Relaxed structures: Pnma BaCu2S2(100) on Pm-3m BaSnO3(100)

2 cells of BaCu2S2(100) on 5 of BaSnO3(100), with [010] along [010]; the film is strained by +3.0% and −0.1% in the plane and −1.4% along its normal. The learned potential PET-MAD placed the film on the substrate, for up to three pairs of terminations. DFT then relaxed up to 6 Å on each side of the interface, with the rest of the substrate held and the rest of the film rigid, and the same atoms of each slab alone.

The strained slab of Pnma BaCu2S2(100) alone (20 Ba, 40 Cu and 40 S atoms), relaxed in r2SCAN+rVV10:
100
Lattice="4.1233 0 0 0 20.6164 0 0 0 35.84" pbc="T T F"
Cu 0.001 0.782 7.109
Cu 0.001 11.093 7.11
S 2.063 10.07 7.334
S 2.062 20.377 7.333
Cu 0.001 5.219 7.51
Cu 0.002 15.527 7.508
S 0.001 3.073 7.748
S 0 13.382 7.749
Cu 2.062 7.924 8.124
Cu 2.063 18.231 8.123
Cu 2.062 1.909 8.257
Cu 2.061 12.216 8.264
S 0.001 7.039 8.709
S 0.002 17.347 8.707
Ba 2.063 4.697 9.77
Ba 2.063 15.007 9.769
Ba 0.001 9.946 9.926
Ba 0.002 20.254 9.925
S 2.063 1.82 10.731
S 2.063 12.129 10.731
Cu 4.12 6.986 11.28
Cu 4.122 17.295 11.284
Cu 0.002 2.566 11.561
Cu 0.001 12.875 11.561
S 2.062 8.213 11.875
S 2.062 18.521 11.875
S 0.003 4.806 12.241
S 0.003 15.115 12.241
Cu 2.063 0.138 12.576
Cu 2.063 10.446 12.576
Cu 2.061 6.029 12.806
Cu 2.061 16.337 12.806
S 0.001 0.921 13.455
S 0.001 11.229 13.455
Ba 2.062 3.138 14.222
Ba 2.062 13.446 14.222
Ba 4.123 8.29 14.424
Ba 4.123 18.598 14.424
S 2.064 6.073 15.193
S 2.064 16.381 15.193
Cu 0.003 0.877 15.842
Cu 0.003 11.185 15.842
Cu 0 5.289 16.07
Cu 0 15.597 16.07
S 2.063 9.958 16.405
S 2.063 20.267 16.405
S 4.122 3.057 16.774
S 4.122 13.366 16.774
Cu 2.063 7.729 17.108
Cu 2.063 18.037 17.108
Cu 2.062 1.831 17.336
Cu 2.062 12.139 17.336
S 0.001 6.943 17.982
S 0.001 17.251 17.982
Ba 2.063 4.725 18.746
Ba 2.063 15.033 18.746
Ba 0.002 9.881 18.961
Ba 0.002 20.189 18.961
S 2.061 1.79 19.724
S 2.061 12.098 19.724
Cu 4.121 6.984 20.367
Cu 4.121 17.292 20.367
Cu 0.002 2.576 20.598
Cu 0.002 12.884 20.598
S 2.062 8.213 20.935
S 2.062 18.521 20.935
S 0.003 4.806 21.301
S 0.003 15.115 21.301
Cu 2.063 0.138 21.636
Cu 2.063 10.446 21.636
Cu 2.061 6.029 21.865
Cu 2.061 16.337 21.865
S 0.001 0.921 22.515
S 0.001 11.229 22.515
Ba 2.062 3.138 23.282
Ba 2.062 13.446 23.282
Ba 0.001 8.297 23.511
Ba 0.001 18.606 23.511
S 2.066 6.08 24.247
S 2.066 16.388 24.247
Cu 4.1 0.878 24.869
Cu 4.1 11.186 24.869
Cu 0.004 5.387 25.118
Cu 0.004 15.695 25.118
S 2.065 9.928 25.454
S 2.065 20.237 25.454
S 0.001 3.081 25.741
S 0.001 13.389 25.741
Cu 2.062 7.739 26.302
Cu 2.062 18.047 26.302
Cu 2.021 1.753 26.409
Cu 2.021 12.061 26.409
S 0.002 6.937 27.139
S 0.002 17.245 27.139
Ba 2.067 4.611 27.65
Ba 2.067 14.919 27.65
Ba 4.109 10.075 28.025
Ba 4.109 20.383 28.025
S 2.049 1.784 28.715
S 2.049 12.092 28.715
